Relaxed structures: P-3m1 CaZn2As2(0001) on F-43m GaAs(111)A

4 cells of CaZn2As2(0001) on 4 of GaAs(111)A, with [2-1-10] along [10-1]; the film is strained by −3.4% and −3.4% in the plane and +2.1% along its normal. The learned potential PET-MAD placed the film on the substrate, for up to three pairs of terminations. DFT then relaxed up to 6 Å on each side of the interface, with the rest of the substrate held and the rest of the film rigid, and the same atoms of each slab alone.

The interface (60 As, 16 Ca, 28 Ga and 32 Zn atoms), relaxed in r2SCAN+rVV10:
136
Lattice="7.9899 0 0 3.9949 6.9194 0 0 0 64" pbc="T T F"
Ga 7.99 0.002 7.156
As 4 2.304 8.023
As 7.991 2.205 8.446
As 5.91 5.815 8.437
As 10.081 5.816 8.443
Ga 3.998 0.146 9.104
Ga 2.131 3.383 9.099
Ga 5.864 3.388 9.104
Ga 0.01 0 9.665
As 5.997 3.462 11.632
As 9.984 3.462 11.627
As 7.992 6.913 11.632
As 0.001 0.001 11.967
Ga 1.998 1.153 12.52
Ga 5.992 1.153 12.52
Ga 3.995 4.613 12.52
Ga 7.99 4.613 12.52
As 1.998 1.153 14.967
As 5.992 1.153 14.967
As 3.995 4.613 14.967
As 7.99 4.613 14.967
Ga 3.995 2.307 15.782
Ga 7.99 2.307 15.782
Ga 5.992 5.766 15.782
Ga 9.987 5.766 15.782
As 3.995 2.307 18.229
As 7.99 2.307 18.229
As 5.992 5.766 18.229
As 9.987 5.766 18.229
Ga 0 0 19.044
Ga 3.995 0 19.044
Ga 1.998 3.46 19.044
Ga 5.992 3.46 19.044
As 0 0 21.491
As 3.995 0 21.491
As 1.998 3.46 21.491
As 5.992 3.46 21.491
Ga 1.998 1.153 22.306
Ga 5.992 1.153 22.306
Ga 3.995 4.613 22.306
Ga 7.99 4.613 22.306
As 1.982 1.173 24.747
As 6.012 1.172 24.746
As 3.996 4.625 24.744
As 7.991 4.646 24.776
Ga 3.998 2.309 25.515
Ga 7.992 2.342 25.601
Ga 5.977 5.793 25.577
Ga 10.004 5.792 25.581
As 8.023 1.843 28.017
As 4.015 2.132 27.975
As 5.837 5.681 28.026
As 10.297 5.74 28.027
Ga 6.153 3.337 28.502
Ga 9.879 3.385 28.493
Ga 8.048 6.613 28.481
Zn 5.858 5.975 30.543
Zn 8 2.338 30.605
Zn 10.124 5.969 30.567
Zn 4.001 2.411 30.673
As 3.993 0.074 31.218
As 6.013 3.612 31.21
As 9.978 3.607 31.225
As 7.993 0.148 31.52
Ca 8.002 4.73 33.14
Ca 2.024 1.277 33.177
Ca 5.985 1.28 33.174
Ca 4.008 4.728 33.172
As 4.013 2.43 35.003
As 8.008 2.431 35.003
As 6.014 5.884 35.001
As 10.002 5.885 35.002
Zn 4.01 0.119 35.817
Zn 8.005 0.119 35.817
Zn 6.007 3.579 35.817
Zn 10.002 3.579 35.817
Zn 4.009 2.425 37.599
Zn 8.004 2.425 37.599
Zn 6.007 5.885 37.599
Zn 10.002 5.885 37.599
As 4.01 0.119 38.422
As 8.005 0.119 38.422
As 6.007 3.579 38.422
As 10.002 3.579 38.422
Ca 2.012 1.272 40.262
Ca 6.007 1.272 40.262
Ca 4.009 4.732 40.262
Ca 8.004 4.732 40.262
As 4.01 2.426 42.102
As 8.005 2.426 42.102
As 6.007 5.886 42.102
As 10.002 5.886 42.102
Zn 4.01 0.119 42.924
Zn 8.005 0.119 42.924
Zn 6.007 3.579 42.924
Zn 10.002 3.579 42.924
Zn 4.009 2.425 44.707
Zn 8.004 2.425 44.707
Zn 6.007 5.885 44.707
Zn 10.002 5.885 44.707
As 4.01 0.119 45.529
As 8.005 0.119 45.529
As 6.007 3.579 45.529
As 10.002 3.579 45.529
Ca 2.012 1.272 47.37
Ca 6.007 1.272 47.37
Ca 4.009 4.732 47.37
Ca 8.004 4.732 47.37
As 4.01 2.426 49.21
As 8.005 2.426 49.21
As 6.007 5.886 49.21
As 10.002 5.886 49.21
Zn 4.01 0.119 50.032
Zn 8.005 0.119 50.032
Zn 6.007 3.579 50.032
Zn 10.002 3.579 50.032
Zn 4.009 2.425 51.814
Zn 8.004 2.425 51.814
Zn 6.007 5.885 51.814
Zn 10.002 5.885 51.814
As 4.009 0.119 52.628
As 8.004 0.119 52.628
As 6.006 3.579 52.628
As 10.001 3.579 52.628
Ca 2.01 1.27 54.463
Ca 6.005 1.27 54.463
Ca 4.008 4.73 54.463
Ca 8.003 4.73 54.463
As 4.007 2.424 56.436
As 8.002 2.424 56.436
As 6.005 5.884 56.436
As 10 5.884 56.436
Zn 4.009 0.119 56.873
Zn 8.004 0.119 56.873
Zn 6.006 3.579 56.873
Zn 10.001 3.579 56.873

The strained slab of P-3m1 CaZn2As2(0001) alone (32 As, 16 Ca and 32 Zn atoms), relaxed in r2SCAN+rVV10:
80
Lattice="7.9899 0 0 3.9949 6.9194 0 0 0 40.32" pbc="T T F"
Zn 4.02 2.415 7.101
Zn 8.015 2.415 7.103
Zn 6.017 5.875 7.101
Zn 10.012 5.873 7.103
As 4.018 0.108 7.538
As 8.013 0.108 7.539
As 6.016 3.568 7.538
As 10.011 3.567 7.545
Ca 2.02 1.262 9.511
Ca 6.015 1.262 9.511
Ca 4.018 4.721 9.511
Ca 8.012 4.721 9.512
As 4.019 2.414 11.347
As 8.014 2.414 11.347
As 6.017 5.873 11.347
As 10.012 5.873 11.347
Zn 4.02 0.107 12.163
Zn 8.015 0.107 12.163
Zn 6.018 3.567 12.163
Zn 10.012 3.567 12.163
Zn 4.02 2.413 13.945
Zn 8.015 2.413 13.945
Zn 6.017 5.873 13.945
Zn 10.012 5.873 13.945
As 4.02 0.107 14.768
As 8.015 0.107 14.768
As 6.018 3.566 14.768
As 10.012 3.566 14.768
Ca 2.022 1.26 16.608
Ca 6.017 1.26 16.608
Ca 4.02 4.72 16.608
Ca 8.015 4.72 16.608
As 4.02 2.414 18.448
As 8.015 2.414 18.448
As 6.018 5.873 18.448
As 10.012 5.873 18.448
Zn 4.02 0.107 19.27
Zn 8.015 0.107 19.27
Zn 6.018 3.567 19.27
Zn 10.012 3.567 19.27
Zn 4.02 2.413 21.053
Zn 8.015 2.413 21.053
Zn 6.017 5.873 21.053
Zn 10.012 5.873 21.053
As 4.02 0.107 21.875
As 8.015 0.107 21.875
As 6.018 3.566 21.875
As 10.012 3.566 21.875
Ca 2.022 1.26 23.716
Ca 6.017 1.26 23.716
Ca 4.02 4.72 23.716
Ca 8.015 4.72 23.716
As 4.02 2.414 25.556
As 8.015 2.414 25.556
As 6.018 5.873 25.556
As 10.012 5.873 25.556
Zn 4.02 0.107 26.378
Zn 8.015 0.107 26.378
Zn 6.018 3.567 26.378
Zn 10.012 3.567 26.378
Zn 4.02 2.413 28.16
Zn 8.015 2.413 28.16
Zn 6.017 5.873 28.16
Zn 10.012 5.873 28.16
As 4.019 0.107 28.974
As 8.014 0.107 28.974
As 6.017 3.567 28.974
As 10.012 3.567 28.974
Ca 2.021 1.258 30.809
Ca 6.016 1.258 30.809
Ca 4.018 4.718 30.809
Ca 8.013 4.718 30.809
As 4.018 2.412 32.782
As 8.013 2.412 32.782
As 6.015 5.872 32.782
As 10.01 5.872 32.782
Zn 4.019 0.107 33.219
Zn 8.014 0.107 33.219
Zn 6.017 3.567 33.219
Zn 10.012 3.567 33.219

The interface (60 As, 16 Ca, 28 Ga and 32 Zn atoms), relaxed in r2SCAN+rVV10:
136
Lattice="7.9899 0 0 3.9949 6.9194 0 0 0 64" pbc="T T F"
As 4.051 2.331 7.033
As 7.944 2.33 7.035
As 5.997 5.704 7.03
Ga 0.418 0.232 8.131
Ga 3.59 0.231 8.128
Ga 2.004 2.982 8.128
Ga 5.997 3.459 8.11
As 9.989 3.481 10.538
As 8.008 6.909 10.541
As 11.969 6.908 10.541
As 5.994 3.458 10.564
Ga 1.998 1.155 11.366
Ga 5.993 1.17 11.362
Ga 4.011 4.605 11.363
Ga 7.975 4.605 11.362
As 1.998 1.153 13.819
As 5.992 1.153 13.819
As 3.995 4.613 13.819
As 7.99 4.613 13.819
Ga 3.995 2.307 14.635
Ga 7.99 2.307 14.635
Ga 5.992 5.766 14.635
Ga 9.987 5.766 14.635
As 3.995 2.307 17.081
As 7.99 2.307 17.081
As 5.992 5.766 17.081
As 9.987 5.766 17.081
Ga 0 0 17.897
Ga 3.995 0 17.897
Ga 1.998 3.46 17.897
Ga 5.992 3.46 17.897
As 0 0 20.343
As 3.995 0 20.343
As 1.998 3.46 20.343
As 5.992 3.46 20.343
Ga 1.998 1.153 21.159
Ga 5.992 1.153 21.159
Ga 3.995 4.613 21.159
Ga 7.99 4.613 21.159
As 1.998 1.153 23.605
As 5.992 1.153 23.605
As 3.995 4.613 23.605
As 7.99 4.613 23.605
Ga 3.995 2.308 24.401
Ga 7.993 2.308 24.396
Ga 9.988 5.766 24.4
Ga 5.994 5.768 24.51
As 3.914 2.352 26.837
As 8.062 2.353 26.831
As 9.983 5.679 26.836
As 5.988 5.767 27.063
Ga 4.087 0.057 27.637
Ga 7.894 0.06 27.645
Ga 5.993 3.353 27.647
Ga 9.982 3.461 27.99
As 5.982 1.148 29.329
Zn 9.993 3.473 30.377
Zn 4.011 0.021 30.542
Zn 7.973 0.027 30.528
Zn 5.998 3.437 30.525
As 5.992 5.77 31.055
As 3.961 2.335 31.372
As 8.034 2.34 31.376
As 9.988 5.739 31.37
Ca 1.992 1.13 33.162
Ca 5.993 1.164 33.185
Ca 4.013 4.632 33.158
Ca 7.959 4.634 33.161
As 3.986 0.005 35.035
As 7.983 0.003 35.036
As 5.983 3.467 35.036
As 9.978 3.464 35.017
Zn 3.991 2.314 35.839
Zn 7.986 2.314 35.839
Zn 5.988 5.773 35.839
Zn 9.983 5.773 35.839
Zn 3.99 0.007 37.621
Zn 7.985 0.007 37.621
Zn 5.988 3.467 37.621
Zn 9.983 3.467 37.621
As 3.991 2.314 38.443
As 7.986 2.314 38.443
As 5.988 5.774 38.443
As 9.983 5.774 38.443
Ca 1.993 1.161 40.284
Ca 5.988 1.161 40.284
Ca 3.99 4.62 40.284
Ca 7.985 4.62 40.284
As 3.991 0.007 42.124
As 7.986 0.007 42.124
As 5.988 3.467 42.124
As 9.983 3.467 42.124
Zn 3.991 2.314 42.946
Zn 7.986 2.314 42.946
Zn 5.988 5.773 42.946
Zn 9.983 5.773 42.946
Zn 3.99 0.007 44.728
Zn 7.985 0.007 44.728
Zn 5.988 3.467 44.728
Zn 9.983 3.467 44.728
As 3.991 2.314 45.551
As 7.986 2.314 45.551
As 5.988 5.774 45.551
As 9.983 5.774 45.551
Ca 1.993 1.161 47.392
Ca 5.988 1.161 47.392
Ca 3.99 4.62 47.392
Ca 7.985 4.62 47.392
As 3.991 0.007 49.232
As 7.986 0.007 49.232
As 5.988 3.467 49.232
As 9.983 3.467 49.232
Zn 3.991 2.314 50.054
Zn 7.986 2.314 50.054
Zn 5.988 5.773 50.054
Zn 9.983 5.773 50.054
Zn 3.99 0.007 51.836
Zn 7.985 0.007 51.836
Zn 5.988 3.467 51.836
Zn 9.983 3.467 51.836
As 3.99 2.314 52.65
As 7.985 2.314 52.65
As 5.987 5.774 52.65
As 9.982 5.774 52.65
Ca 1.991 1.162 54.484
Ca 5.986 1.162 54.484
Ca 3.989 4.622 54.484
Ca 7.984 4.622 54.484
As 3.988 0.009 56.458
As 7.983 0.009 56.458
As 5.986 3.468 56.458
As 9.981 3.468 56.458
Zn 3.99 2.314 56.895
Zn 7.985 2.314 56.895
Zn 5.987 5.773 56.895
Zn 9.982 5.773 56.895
